Relaxed structures from a DFT study of these cases:
- an O vacancy with added 2 F near the interface of amorphous HfO2 on amorphous InGaZn4O7
- an O vacancy near the interface of amorphous HfO2 on amorphous InGaZn4O7

They can include metastable forms and reference structures, such as a clean host or a free molecule. Learned potentials proposed many of the starting structures, and made any amorphous part.

A periodic cell (F2Ga11Hf40In11O156Zn44), relaxed in HSE06:
264
Lattice="11 0 0 0 11 0 0 0 26.5684" pbc="T T T"
O 4.37 8.588 0.14
O 10.933 7.12 0.574
In 1.538 2.537 0.749
O 2.895 6.476 0.665
O 6.757 8.951 0.928
O 9.703 9.512 0.92
Zn 0.137 10.819 1.039
Zn 7.336 7.09 1.125
O 6.156 5.536 1.323
Zn 5.918 1.76 1.367
O 1.302 4.459 1.401
Zn 2.822 8.364 1.44
O 1.837 9.97 1.46
O 5.166 10.954 1.535
In 7.967 10.497 1.588
O 10.902 1.609 1.975
Zn 4.418 6.052 1.951
Zn 3.312 0.061 2.118
Zn 10.167 7.95 2.189
O 7.844 1.418 2.304
O 2.657 1.885 2.387
Zn 5.52 9.141 2.524
O 5.468 3.177 2.577
O 8.933 4.121 2.641
Ga 9.336 2.359 2.725
Zn 6.954 4.352 2.67
O 8.439 7.237 2.786
O 4.202 7.812 2.865
Zn 1.503 5.164 3.143
O 3.479 5.4 3.571
O 0.148 6.494 3.645
O 7.046 9.941 3.579
Zn 1.015 1.849 3.656
In 3.773 3.205 3.671
O 10.267 9.167 3.927
O 3.985 10.608 3.992
In 9.086 5.689 4.092
Zn 5.79 0.26 4.351
O 1.762 3.519 4.378
Zn 8.227 8.658 4.409
O 9.991 1.886 4.467
O 7.145 4.872 4.583
Ga 3.602 7.032 4.586
O 2.191 8.37 4.555
Zn 10.153 10.954 4.708
Ga 0.418 7.945 4.757
O 5.03 2.094 5.02
O 1.291 0.319 5.069
Ga 2.743 10.04 5.144
Zn 6.402 3.366 5.452
O 5.072 7.392 5.642
O 8.321 7.186 5.657
Zn 1.084 4.675 5.842
O 10.09 4.964 5.834
Zn 6.568 6.164 6.01
Zn 9.601 3.063 6.062
O 2.418 6.108 6.148
O 8.936 10.443 6.119
O 6.038 10.864 6.346
Ga 1.22 1.353 6.625
O 0.125 7.941 6.568
Zn 4.704 1.313 6.748
O 7.806 2.432 6.709
Zn 5.401 8.993 6.674
O 5.454 4.558 6.838
Ga 7.702 0.523 6.935
O 0.497 2.996 6.885
O 3.296 9.492 6.857
Zn 3.766 5.31 7.322
In 9.525 6.567 7.299
O 2.885 1.119 7.382
Zn 10.217 9.586 7.356
Zn 2.036 7.713 7.489
O 0.169 0.308 7.721
O 7.745 5.505 7.972
O 6.404 8.349 8.266
In 6.651 3.676 8.382
O 5.297 2.059 8.451
Ga 2.683 10.471 8.453
O 7.723 0.297 8.744
Zn 0.721 3.912 8.667
O 2.698 4.138 8.701
O 10.761 5.6 8.725
O 3.556 6.923 8.684
O 9.418 8.422 8.739
O 1.492 9.101 8.852
Zn 3.377 2.371 9.177
Zn 4.686 8.376 9.339
Ga 0.295 0.973 9.444
In 6.83 6.491 9.525
O 4.225 10.253 9.555
Zn 5.717 0.63 9.687
O 2.094 0.803 9.829
O 10.779 2.656 9.814
In 7.72 9.4 9.762
O 5.449 4.927 9.967
In 3.398 5.525 10.231
In 10.936 8.994 10.279
Zn 8.297 1.386 10.42
O 7.429 3.157 10.379
Ga 10.326 5.928 10.449
O 10.148 10.95 10.395
O 6.142 8.039 10.742
O 8.474 6.15 10.856
O 4.215 1.992 10.973
O 6.939 0.039 11.097
O 0.469 7.19 11.1
Zn 5.627 3.356 11.323
O 8.946 8.94 11.47
In 3.351 10.946 11.504
Zn 8.427 4.315 11.65
O 2.459 4.448 11.709
Zn 10.803 2.687 11.775
O 10.443 4.612 11.761
O 3.732 7.008 11.821
O 1.614 9.822 11.941
Zn 2.044 7.938 12.114
Zn 9.424 10.689 12.241
O 9.083 1.685 12.31
Zn 2.787 2.587 12.336
Ga 5.203 7.997 12.379
Zn 8.331 7.429 12.485
O 4.759 9.769 12.529
Zn 6.356 10.887 12.94
O 1.038 1.888 12.982
O 5.232 3.984 13.132
Zn 3.493 5.026 13.2
Zn 0.259 5.62 13.228
O 6.536 7.138 13.341
O 3.725 1.002 13.462
O 8.14 4.205 13.581
Zn 1.085 10.941 13.689
O 1.435 7.109 13.77
O 6.536 1.669 13.859
Ga 8.247 2.368 13.863
O 9.569 6.72 13.879
O 10.237 10.066 13.875
Zn 6.407 5.219 14
O 2.933 3.359 14.32
Zn 10.773 8.219 14.333
O 7.231 9.711 14.272
F 3.925 6.177 14.601
Hf 4.784 2.343 14.715
O 10.845 4.31 14.731
Zn 4.081 10.398 14.668
O 4.594 8.491 14.85
O 2.206 9.752 14.89
Hf 1.16 2.789 15.018
O 9.28 1.631 15.202
Hf 9.182 5.339 15.404
Hf 2.678 7.768 15.354
Hf 6.578 8.075 15.408
Hf 8.813 10.463 15.393
O 1.017 0.922 15.584
O 7.161 6.059 15.649
O 8.559 8.446 16.042
O 4.792 0.75 16.05
O 4.98 3.793 16.133
O 0.646 8.116 16.1
O 8.091 3.858 16.254
F 2.176 5.953 16.281
O 7.559 0.49 16.614
O 10.251 10.132 16.692
O 1.886 3.298 16.839
Hf 1.316 10.278 16.839
O 9.782 6.101 17.148
O 5.011 6.318 17.098
O 5.979 9.007 17.103
Hf 8.711 2.159 17.234
O 2.915 8.704 17.179
Hf 3.354 4.72 17.442
Hf 6.5 4.728 17.417
Hf 10.119 8.096 17.439
Hf 5.842 0.057 17.707
O 10.224 3.568 18.041
O 1.891 0.689 18.101
Hf 4.454 7.881 18.213
O 10.073 1.097 18.342
O 7.194 2.84 18.335
Hf 0.872 2.299 18.507
O 0.4 9.332 18.616
O 4.889 4.209 18.656
O 7.634 5.817 18.744
O 3.046 6.297 18.783
O 8.785 8.646 18.939
O 4.659 9.875 18.946
O 7.418 0.221 19.078
O 2.304 3.828 19.226
Hf 9.527 5.133 19.22
O 5.073 1.455 19.259
O 0.273 6.789 19.415
Hf 9.305 10.616 19.582
O 5.601 7.443 19.889
Hf 4.141 3.18 20.209
Hf 7.156 1.959 20.334
Hf 1.765 5.625 20.307
Hf 7.637 7.692 20.313
O 8.618 3.604 20.373
Hf 0.999 8.733 20.411
O 0.578 1.957 20.497
O 2.359 10.256 20.64
Hf 4.32 10.92 20.578
O 10.87 4.631 20.786
O 8.931 1.108 20.873
O 8.908 6.366 20.974
O 10.806 10.285 21.04
O 2.548 7.511 21.08
O 3.292 1.607 21.197
O 5.873 3.378 21.16
O 8.297 9.498 21.299
O 3.451 4.808 21.394
O 6.113 0.501 21.473
Hf 9.979 2.728 21.569
Hf 4.68 7.337 21.746
Hf 1.529 0.707 21.867
O 4.721 9.4 21.893
O 10.913 7.88 22.072
O 6.703 7.94 22.201
O 1.309 5.739 22.47
Hf 10.122 5.884 22.554
O 7.809 2.509 22.712
O 5.74 5.851 22.677
Hf 6.608 9.995 22.702
O 1.527 2.973 22.827
Hf 9.925 9.822 22.903
O 10.765 1.049 22.987
Hf 6.477 4.028 23.02
O 1.385 9.674 23.035
O 10.204 3.889 23.24
Hf 2.752 4.374 23.288
Hf 1.601 7.618 23.38
O 8.239 5.454 23.516
O 3.648 7.389 23.467
O 4.562 3.39 23.622
O 8.274 10.831 23.589
O 2.472 0.808 23.737
O 8.865 8.207 23.791
Hf 7.088 7.065 24.142
O 5.705 0.576 24.264
Hf 0.377 2.419 24.502
O 10.967 6.724 24.51
O 6.102 8.897 24.527
Hf 7.715 1.457 24.642
Hf 4.058 1.764 24.84
O 2.446 5.671 24.846
O 10.692 9.747 24.864
O 7.103 3.519 25.01
Zn 9.054 4.121 24.956
Hf 1.791 10.37 25.002
O 9.467 2.072 25.201
O 2.095 8.372 25.249
O 2.334 2.966 25.34
O 5.584 6.095 25.287
Hf 3.887 7.128 25.497
O 10.936 4.111 25.728
Hf 9.849 8.094 25.664
O 3.63 10.981 25.819
O 8.183 7.003 25.938
O 0.848 0.923 26.034
Hf 5.541 10.143 26.092
Zn 5.83 4.363 26.293
O 7.224 0.405 26.352
O 4.96 2.599 26.406
Hf 1.047 5.667 26.363

A periodic cell (F2Ga11Hf40In11O156Zn44), relaxed in HSE06:
264
Lattice="11 0 0 0 11 0 0 0 26.5684" pbc="T T T"
O 4.365 8.601 0.157
O 10.925 7.133 0.585
In 1.545 2.545 0.744
O 2.881 6.496 0.684
O 6.759 8.961 0.925
O 9.7 9.527 0.922
Zn 0.141 10.828 1.039
Zn 7.337 7.098 1.132
O 6.155 5.545 1.322
Zn 5.92 1.77 1.366
O 1.311 4.463 1.401
Zn 2.818 8.375 1.466
O 1.833 9.979 1.481
O 5.171 10.964 1.54
In 7.966 10.507 1.591
O 10.909 1.619 1.967
Zn 4.419 6.059 1.955
Zn 3.316 0.068 2.121
Zn 10.167 7.968 2.197
O 7.848 1.43 2.303
O 2.664 1.894 2.38
Zn 5.525 9.144 2.527
O 5.475 3.191 2.571
O 8.943 4.13 2.63
Ga 9.343 2.367 2.718
Zn 6.964 4.361 2.662
O 8.441 7.246 2.786
O 4.211 7.814 2.873
Zn 1.51 5.166 3.145
O 3.485 5.402 3.572
O 0.155 6.494 3.643
O 7.055 9.945 3.575
Zn 1.022 1.854 3.651
In 3.78 3.21 3.668
O 10.28 9.167 3.924
O 3.992 10.606 3.989
In 9.095 5.696 4.087
Zn 5.798 0.262 4.342
O 1.771 3.519 4.377
Zn 8.238 8.674 4.424
O 10.002 1.888 4.457
O 7.158 4.874 4.574
Ga 3.611 7.029 4.594
O 2.199 8.367 4.551
Zn 10.17 10.956 4.703
Ga 0.427 7.942 4.756
O 5.038 2.089 5.004
O 1.299 0.319 5.062
Ga 2.749 10.037 5.139
Zn 6.411 3.364 5.43
O 5.082 7.389 5.647
O 8.333 7.189 5.653
Zn 1.094 4.673 5.842
O 10.101 4.964 5.827
Zn 6.581 6.161 6.007
Zn 9.611 3.065 6.051
O 2.429 6.106 6.148
O 8.942 10.431 6.1
O 6.05 10.858 6.335
Ga 1.227 1.35 6.62
O 0.133 7.937 6.565
Zn 4.712 1.305 6.73
O 7.817 2.429 6.686
Zn 5.412 8.993 6.671
O 5.46 4.55 6.813
O 3.303 9.488 6.85
Ga 7.715 0.521 6.921
O 0.502 2.992 6.878
Zn 3.781 5.305 7.321
In 9.536 6.564 7.294
O 2.894 1.115 7.374
Zn 10.223 9.582 7.351
Zn 2.042 7.701 7.49
O 0.174 0.303 7.712
O 7.748 5.506 7.947
O 6.414 8.349 8.266
O 5.318 2.052 8.422
In 6.668 3.669 8.354
Ga 2.688 10.459 8.445
O 7.761 0.298 8.724
Zn 0.722 3.901 8.663
O 2.699 4.126 8.687
O 10.756 5.584 8.726
O 3.557 6.911 8.689
O 9.427 8.412 8.732
O 1.497 9.088 8.845
Zn 3.383 2.357 9.152
Zn 4.695 8.361 9.334
Ga 0.3 0.959 9.44
In 6.837 6.476 9.512
O 4.232 10.236 9.543
Zn 5.71 0.638 9.681
In 7.733 9.396 9.746
O 2.098 0.782 9.817
O 10.798 2.644 9.819
O 5.447 4.915 9.909
In 3.397 5.495 10.224
In 10.944 8.975 10.277
Zn 8.311 1.389 10.399
O 7.454 3.164 10.357
O 10.156 10.927 10.382
Ga 10.318 5.91 10.451
O 6.141 8.005 10.74
O 4.24 1.963 10.923
O 8.468 6.139 10.854
O 6.949 0.02 11.056
O 0.477 7.167 11.093
Zn 5.643 3.345 11.256
O 8.941 8.922 11.472
In 3.358 10.915 11.483
Zn 8.403 4.324 11.687
O 2.458 4.418 11.711
Zn 10.835 2.698 11.779
O 10.429 4.61 11.776
O 3.728 6.952 11.843
O 1.614 9.807 11.934
Zn 2.054 7.926 12.102
Zn 9.431 10.678 12.223
O 9.114 1.683 12.286
Zn 2.835 2.575 12.335
Ga 5.211 7.939 12.376
Zn 8.298 7.409 12.486
O 4.757 9.712 12.521
Zn 6.365 10.831 12.883
O 1.07 1.921 13.006
O 5.228 3.969 13.025
Zn 3.54 5.032 13.168
Zn 0.256 5.643 13.224
O 3.741 0.971 13.389
O 6.518 7.095 13.378
O 8.136 4.197 13.625
Zn 1.098 10.982 13.69
O 6.576 1.614 13.761
Ga 8.268 2.357 13.832
O 1.419 7.15 13.769
O 9.57 6.748 13.874
O 10.249 10.109 13.872
Zn 6.35 5.056 14.201
O 7.255 9.712 14.243
Zn 10.764 8.256 14.311
O 3.018 3.346 14.382
Hf 4.865 2.307 14.643
F 3.847 6.154 14.638
Zn 4.092 10.393 14.639
O 10.886 4.351 14.746
O 4.59 8.482 14.879
O 2.213 9.798 14.898
Hf 1.217 2.839 15.041
O 9.264 1.651 15.208
Hf 2.656 7.802 15.349
Hf 9.216 5.383 15.427
Hf 6.603 8.088 15.365
Hf 8.815 10.501 15.382
O 1.026 0.977 15.607
O 7.196 6.114 15.715
O 5.509 3.796 15.794
O 4.807 0.763 16.025
O 8.568 8.489 16.038
O 0.63 8.185 16.091
O 8.206 3.926 16.339
F 2.075 6.031 16.309
O 7.551 0.508 16.612
O 10.243 10.193 16.695
Hf 1.307 10.319 16.844
O 1.86 3.372 16.891
O 4.901 6.249 17.137
O 5.981 8.995 17.099
Hf 8.717 2.182 17.24
O 9.816 6.148 17.176
O 2.906 8.717 17.192
Hf 6.495 4.714 17.396
Hf 10.102 8.146 17.431
Hf 3.191 4.885 17.587
Hf 5.845 0.083 17.704
O 1.888 0.719 18.121
O 10.225 3.595 18.106
Hf 4.483 7.936 18.184
O 7.18 2.845 18.334
O 10.067 1.122 18.36
Hf 0.851 2.325 18.534
O 4.784 4.056 18.467
O 0.38 9.361 18.624
O 7.618 5.842 18.762
O 2.989 6.373 18.89
O 8.77 8.664 18.943
O 4.659 9.898 18.941
O 7.408 0.231 19.08
Hf 9.5 5.162 19.241
O 5.073 1.456 19.262
O 2.238 3.896 19.293
O 0.268 6.817 19.482
Hf 9.296 10.63 19.591
O 5.569 7.455 19.887
Hf 4.12 3.189 20.185
Hf 7.138 1.968 20.333
Hf 7.614 7.703 20.31
O 8.587 3.624 20.387
Hf 1.701 5.639 20.421
Hf 0.977 8.742 20.422
O 0.548 1.981 20.518
O 2.345 10.271 20.647
Hf 4.302 10.934 20.577
O 10.821 4.664 20.842
O 8.914 1.122 20.878
O 8.88 6.391 20.999
O 5.849 3.417 21.121
O 10.789 10.294 21.051
O 3.268 1.637 21.162
O 2.499 7.53 21.179
O 8.275 9.512 21.301
O 3.441 4.814 21.42
O 6.089 0.522 21.482
Hf 9.943 2.748 21.587
Hf 4.658 7.347 21.756
Hf 1.51 0.726 21.873
O 4.708 9.412 21.886
O 10.895 7.888 22.093
O 6.681 7.95 22.204
O 1.285 5.728 22.529
Hf 10.082 5.911 22.595
O 7.785 2.517 22.703
O 5.724 5.862 22.682
Hf 6.595 10.005 22.7
O 1.51 2.972 22.832
Hf 9.916 9.824 22.915
O 10.754 1.055 23.005
Hf 6.461 4.038 23.011
O 1.36 9.688 23.038
O 10.176 3.896 23.268
Hf 2.746 4.361 23.322
Hf 1.601 7.631 23.384
O 8.213 5.459 23.528
O 3.654 7.41 23.491
O 4.562 3.384 23.617
O 8.261 10.836 23.595
O 2.503 0.797 23.714
O 8.858 8.199 23.792
Hf 7.067 7.077 24.149
O 5.698 0.581 24.268
Hf 0.35 2.439 24.51
O 10.96 6.736 24.532
O 6.098 8.912 24.531
Hf 7.7 1.462 24.646
Hf 4.058 1.761 24.842
O 2.449 5.676 24.869
O 10.679 9.755 24.873
O 7.086 3.526 25.005
Zn 9.032 4.129 24.984
Hf 1.785 10.383 24.993
O 9.447 2.081 25.218
O 2.329 2.977 25.317
O 5.571 6.106 25.296
O 2.092 8.392 25.252
Hf 3.876 7.141 25.516
O 10.923 4.122 25.746
Hf 9.838 8.102 25.677
O 3.62 10.99 25.829
O 8.173 7.006 25.94
O 0.848 0.938 26.026
Hf 5.535 10.149 26.102
Zn 5.82 4.371 26.296
O 7.215 0.419 26.356
O 4.948 2.608 26.409
Hf 1.038 5.681 26.374
